Relaxed structures: BaCu4P2

Biaxial strain was applied to BaCu4P2 in the (0001) plane. Positive strain is tensile. Indices refer to the conventional cell of the ordered crystal (R-3m). The atoms and the rest of the lattice relaxed, so that the only stress is the imposed one.

BaCu4P2 (R-3m), relaxed in PBEsol (VASP):
{"group": "R-3m", "cell": {"a": 4.029, "c": 24.116}, "sites": [["Ba", "3a", 0, 0, 0], ["Cu", "6c", 0, 0, 0.1443], ["Cu", "6c", 0, 0, 0.4388], ["P", "6c", 0, 0, 0.2408]]}

BaCu4P2 (R-3m), -1% biaxial strain in the (0001) plane, relaxed in r2SCAN (VASP):
{"group": "R-3m", "cell": {"a": 4.022, "c": 24.583}, "sites": [["Ba", "3a", 0, 0, 0], ["Cu", "6c", 0, 0, 0.1448], ["Cu", "6c", 0, 0, 0.4381], ["P", "6c", 0, 0, 0.2402]]}

BaCu4P2 (R-3m), -1% biaxial strain in the (0001) plane, relaxed in PBEsol (VASP):
{"group": "R-3m", "cell": {"a": 3.988, "c": 24.289}, "sites": [["Ba", "3a", 0, 0, 0], ["Cu", "6c", 0, 0, 0.1445], ["Cu", "6c", 0, 0, 0.4382], ["P", "6c", 0, 0, 0.2408]]}

BaCu4P2 (R-3m), -2% biaxial strain in the (0001) plane, relaxed in r2SCAN (VASP):
{"group": "R-3m", "cell": {"a": 3.982, "c": 24.774}, "sites": [["Ba", "3a", 0, 0, 0], ["Cu", "6c", 0, 0, 0.1449], ["Cu", "6c", 0, 0, 0.4374], ["P", "6c", 0, 0, 0.2401]]}

BaCu4P2 (R-3m), -2% biaxial strain in the (0001) plane, relaxed in PBEsol (VASP):
{"group": "R-3m", "cell": {"a": 3.948, "c": 24.478}, "sites": [["Ba", "3a", 0, 0, 0], ["Cu", "6c", 0, 0, 0.1447], ["Cu", "6c", 0, 0, 0.4376], ["P", "6c", 0, 0, 0.2407]]}

BaCu4P2 (R-3m), -3% biaxial strain in the (0001) plane, relaxed in r2SCAN (VASP):
{"group": "R-3m", "cell": {"a": 3.941, "c": 24.97}, "sites": [["Ba", "3a", 0, 0, 0], ["Cu", "6c", 0, 0, 0.145], ["Cu", "6c", 0, 0, 0.4367], ["P", "6c", 0, 0, 0.24]]}

BaCu4P2 (R-3m), -3% biaxial strain in the (0001) plane, relaxed in PBEsol (VASP):
{"group": "R-3m", "cell": {"a": 3.907, "c": 24.687}, "sites": [["Ba", "3a", 0, 0, 0], ["Cu", "6c", 0, 0, 0.1449], ["Cu", "6c", 0, 0, 0.437], ["P", "6c", 0, 0, 0.2407]]}

BaCu4P2 (R-3m), -3% biaxial strain in the (0001) plane, other dimensions held, relaxed in r2SCAN (VASP):
{"group": "R-3m", "cell": {"a": 3.941, "c": 24.426}, "sites": [["Ba", "3a", 0, 0, 0], ["Cu", "6c", 0, 0, 0.1447], ["Cu", "6c", 0, 0, 0.4374], ["P", "6c", 0, 0, 0.2407]]}

BaCu4P2 (R-3m), -3% biaxial strain in the (0001) plane, other dimensions held, relaxed in PBEsol (VASP):
{"group": "R-3m", "cell": {"a": 3.907, "c": 24.111}, "sites": [["Ba", "3a", 0, 0, 0], ["Cu", "6c", 0, 0, 0.1444], ["Cu", "6c", 0, 0, 0.4373], ["P", "6c", 0, 0, 0.2414]]}
